Relaxed surfaces of Mg3As2 (Ia-3)

Miller indices refer to the conventional cell with roughly a = 12.3 Å. A slab's termination, or an adsorbate's site, needn't be the most stable one. Unless it was free, the lattice is the bulk crystal's, which may come from another functional.

A (111) slab (48 As and 72 Mg atoms), relaxed in r2SCAN+rVV10:
120
Lattice="17.4398 0 0 8.7199 15.1033 0 0 0 23.7266" pbc="T T F"
Mg 6.622 3.772 7.454
Mg 10.862 3.849 7.454
Mg 8.676 7.482 7.454
Mg 8.912 0.011 7.757
Mg 4.274 7.379 7.757
Mg 12.974 7.712 7.757
Mg 17.691 7.564 7.933
Mg 15.145 11.104 7.933
Mg 19.484 11.539 7.933
Mg 19.681 4.01 7.966
Mg 11.072 11.157 7.966
Mg 21.566 15.039 7.966
As 6.758 1.365 8.141
As 12.878 5.17 8.141
As 6.523 8.568 8.141
As 15.321 8.577 8.108
As 19.791 8.98 8.108
As 17.207 12.649 8.108
As 8.72 5.034 8.218
As 17.414 5.037 8.247
As 13.095 12.607 8.247
As 21.811 12.563 8.247
As 15.042 1.124 8.366
As 2.172 1.514 8.366
As 10.878 1.494 8.427
As 4.575 4.935 8.427
As 10.707 8.674 8.427
As 8.945 12.465 8.366
Mg 17.182 2.434 8.862
Mg 24.18 13.663 8.862
Mg 10.957 14.109 8.862
Mg 15.165 6.002 9.108
Mg 22.099 10.132 9.108
Mg 15.055 14.072 9.108
Mg 4.534 2.198 9.243
Mg 13.269 2.828 9.243
Mg 8.356 10.077 9.243
Mg 8.601 2.614 9.57
Mg 10.875 6.142 9.57
Mg 6.684 6.347 9.57
Mg 19.531 8.84 10.731
Mg 15.33 8.873 10.731
Mg 17.459 12.494 10.731
Mg 17.717 5.097 10.887
Mg 12.996 12.315 10.887
Mg 21.607 12.795 10.887
Mg 15.139 1.008 11.037
Mg 2.023 1.489 11.037
Mg 8.998 12.607 11.037
Mg 11.033 1.08 11.125
Mg 4.138 5.009 11.125
Mg 10.988 9.015 11.125
As 17.187 2.596 11.636
As 24.038 13.587 11.636
As 11.094 14.024 11.636
As 15.447 6.374 11.73
As 21.636 10.191 11.73
As 15.236 13.642 11.73
As 4.36 2.517 11.863
As 13.08 2.517 11.863
As 8.72 10.069 11.863
As 17.44 10.069 11.863
As 19.643 6.496 11.997
As 13.244 9.947 11.997
As 19.432 13.764 11.997
As 8.973 2.439 12.091
As 6.346 6.113 12.091
As 10.841 6.551 12.091
Mg 4.582 0.026 12.602
Mg 15.127 3.955 12.602
Mg 6.451 11.123 12.602
Mg 6.697 3.546 12.69
Mg 11.021 4.027 12.69
Mg 8.442 7.531 12.69
Mg 13.273 7.343 12.839
Mg 21.884 7.823 12.839
Mg 17.163 15.04 12.839
Mg 17.421 7.643 12.995
Mg 15.349 11.298 12.995
Mg 19.55 11.265 12.995
Mg 17.559 2.42 14.156
Mg 10.756 13.79 14.156
Mg 24.004 13.996 14.156
Mg 12.891 2.206 14.483
Mg 4.185 2.836 14.483
Mg 9.084 10.06 14.483
Mg 19.824 6.066 14.618
Mg 12.78 10.005 14.618
Mg 19.714 14.136 14.618
Mg 8.977 2.6 14.864
Mg 6.483 6.029 14.864
Mg 10.699 6.475 14.864
As 4.145 0.099 15.299
As 15.281 3.54 15.299
As 6.733 11.464 15.299
As 6.548 3.52 15.36
As 11.117 3.911 15.36
As 8.494 7.673 15.36
As 0 0 15.508
As 21.785 7.53 15.479
As 13.069 7.575 15.479
As 17.466 15.101 15.479
As 19.402 3.669 15.586
As 17.672 7.489 15.618
As 15.089 11.158 15.618
As 10.916 11.57 15.586
As 19.558 11.56 15.618
As 22.001 14.968 15.586
Mg 6.478 1.024 15.761
Mg 13.313 5.098 15.761
Mg 15.395 8.599 15.794
Mg 6.368 8.98 15.761
Mg 19.735 9.033 15.794
Mg 17.189 12.574 15.794
Mg 17.247 5.023 15.97
Mg 21.906 12.425 15.97
Mg 13.166 12.758 15.97
Mg 15.298 1.185 16.272
Mg 2.097 1.262 16.272
Mg 8.764 12.656 16.272

A (110) slab (32 As and 48 Mg atoms), relaxed in r2SCAN+rVV10 with the first 40 atoms held:
80
Lattice="10.6796 0 0 -3.5599 10.0688 0 0 0 30.0457" pbc="T T F"
As 6.961 6.405 11.52
Mg 1.143 1.245 11.577
Mg 0.7 8.639 11.58
Mg 5.976 8.922 11.633
As -0.159 3.551 11.714
As 3.401 8.586 11.714
Mg 6.42 1.057 11.795
Mg 4.352 6.057 11.848
As 3.719 1.146 11.909
Mg 7.912 4.01 11.852
Mg 0.792 5.036 13.623
Mg 8.044 7.362 13.679
As -3.401 9.957 13.7
Mg 4.484 2.798 13.838
As 7.12 2.517 13.894
As 0 7.552 13.894
Mg 9.755 2.236 13.951
As 3.401 5.147 14.088
Mg 2.636 7.741 14.109
Mg -0.792 10.067 14.166
Mg 6.327 1.024 15.937
As -0.159 3.888 15.88
Mg 6.327 9.046 15.94
Mg 7.82 3.977 15.993
As 3.719 1.483 16.074
As 7.278 6.517 16.074
Mg 2.416 3.79 16.212
Mg 4.703 6.181 16.155
Mg -0.7 6.464 16.208
As 3.719 8.698 16.268
Mg 2.636 0.092 17.983
Mg -0.7 2.548 18.039
As 7.278 2.405 18.06
Mg 2.416 7.426 18.198
As 0 0 18.254
Mg 4.703 2.643 18.311
As 3.56 5.034 18.254
As -0.159 7.664 18.448
Mg 7.82 7.521 18.469
Mg 4.484 9.977 18.526
As 3.313 8.846 7.021
As 7.207 6.532 7.228
As 3.831 1.559 7.28
Mg 2.778 3.931 7.374
As 0.214 3.599 7.459
Mg -1.117 5.764 7.509
Mg 0.81 9.11 7.531
Mg 6.461 1.171 7.735
Mg 5.739 8.556 7.653
Mg 1.357 1.286 7.838
Mg 6.23 5.17 9.163
As 0.104 7.382 9.321
Mg 2.864 7.609 9.276
As 10.585 0.004 9.49
Mg 9.549 2.439 9.453
As 3.594 5.056 9.533
Mg -2.514 7.656 9.472
As 6.981 2.668 9.732
Mg 4.285 2.497 9.757
Mg 0.969 4.881 9.77
As 3.38 1.371 20.227
Mg 7.853 3.646 20.292
Mg 4.698 6.244 20.333
As -0.133 3.614 20.407
Mg 2.445 3.888 20.362
As 3.373 8.559 20.489
Mg 0.744 1.026 20.612
Mg -0.648 6.164 20.627
As 7.297 6.282 20.719
Mg 0.724 9.027 20.666
Mg 8.118 0.104 22.083
Mg 4.645 2.417 22.162
Mg -2.438 8.194 22.346
Mg 2.329 6.941 22.393
As 3.733 4.839 22.503
As 7.164 2.52 22.651
Mg -0.911 2.6 22.674
Mg 6.283 4.928 22.659
As -0.026 7.6 22.723
As 10.519 0.203 22.924
